Relaxed crystal structures

CeCoAl4 (Pmma), relaxed in r2SCAN:
{"group": "Pmma", "cell": {"a": 7.586, "b": 4.035, "c": 6.864}, "sites": [["Ce", "2e", 0.25, 0, 0.3826], ["Co", "2e", 0.25, 0, 0.8108], ["Al", "2a", 0, 0, 0], ["Al", "2f", 0.25, 0.5, 0.0414], ["Al", "4j", 0.0699, 0.5, 0.7029]]}

CeCoAl2 (Cmcm), relaxed in r2SCAN:
{"group": "Cmcm", "cell": {"a": 3.623, "b": 19.15, "c": 4.303}, "sites": [["Ce", "4c", 0, 0.1137, 0.25], ["Co", "4c", 0, 0.3336, 0.25], ["Al", "4c", 0, 0.4628, 0.25], ["Al", "4c", 0, 0.7481, 0.25]]}

CeCoAl6 (P4/mmm), relaxed in r2SCAN:
{"group": "P4/mmm", "cell": {"a": 4.17, "c": 8.328}, "sites": [["Ce", "1a", 0, 0, 0], ["Co", "1b", 0, 0, 0.5], ["Al", "2h", 0.5, 0.5, 0.1481], ["Al", "4i", 0, 0.5, 0.3444]]}

CeCo3Al6 (Pmma), relaxed in r2SCAN:
{"group": "Pmma", "cell": {"a": 7.753, "b": 3.992, "c": 9.764}, "sites": [["Ce", "2e", 0.25, 0, 0.4217], ["Co", "2e", 0.25, 0, 0.6976], ["Co", "2e", 0.25, 0, 0.0154], ["Co", "2b", 0, 0.5, 0], ["Al", "4i", -0.0074, 0, 0.1481], ["Al", "2f", 0.25, 0.5, 0.1621], ["Al", "2f", 0.25, 0.5, 0.8676], ["Al", "4j", 0.0625, 0.5, 0.642]]}

CeCo2Al6 (Pmma), relaxed in r2SCAN:
{"group": "Pmma", "cell": {"a": 7.855, "b": 4.045, "c": 9.292}, "sites": [["Ce", "2e", 0.25, 0, 0.4402], ["Co", "2e", 0.25, 0, 0.6772], ["Co", "2b", 0, 0.5, 0], ["Al", "4i", 0.0037, 0, 0.144], ["Al", "2f", 0.25, 0.5, 0.167], ["Al", "2f", 0.25, 0.5, 0.8773], ["Al", "4j", 0.0435, 0.5, 0.6594]]}

CeAl8 (I4/mmm), relaxed in r2SCAN:
{"group": "I4/mmm", "cell": {"a": 4.125, "c": 19.536}, "sites": [["Ce", "2a", 0, 0, 0], ["Al", "4e", 0, 0, 0.4357], ["Al", "8g", 0, 0.5, 0.1489], ["Al", "4e", 0, 0, 0.249]]}

CeCo2Al6 (P4/mmm), relaxed in r2SCAN:
{"group": "P4/mmm", "cell": {"a": 4.168, "c": 8.415}, "sites": [["Ce", "1a", 0, 0, 0], ["Co", "1b", 0, 0, 0.5], ["Co", "1d", 0.5, 0.5, 0.5], ["Al", "2h", 0.5, 0.5, 0.1513], ["Al", "4i", 0, 0.5, 0.3394]]}

CeCo3Al6 (Cmcm), relaxed in r2SCAN:
{"group": "Cmcm", "cell": {"a": 4.092, "b": 36.112, "c": 4.146}, "sites": [["Ce", "4c", 0, 0.0582, 0.25], ["Co", "4c", 0, 0.2499, 0.25], ["Co", "4c", 0, 0.3273, 0.25], ["Co", "4c", 0, 0.1727, 0.25], ["Al", "4c", 0, 0.4102, 0.25], ["Al", "4c", 0, 0.4814, 0.25], ["Al", "4c", 0, 0.7884, 0.25], ["Al", "4c", 0, 0.7116, 0.25], ["Al", "4c", 0, 0.8645, 0.25], ["Al", "4c", 0, 0.6353, 0.25]]}
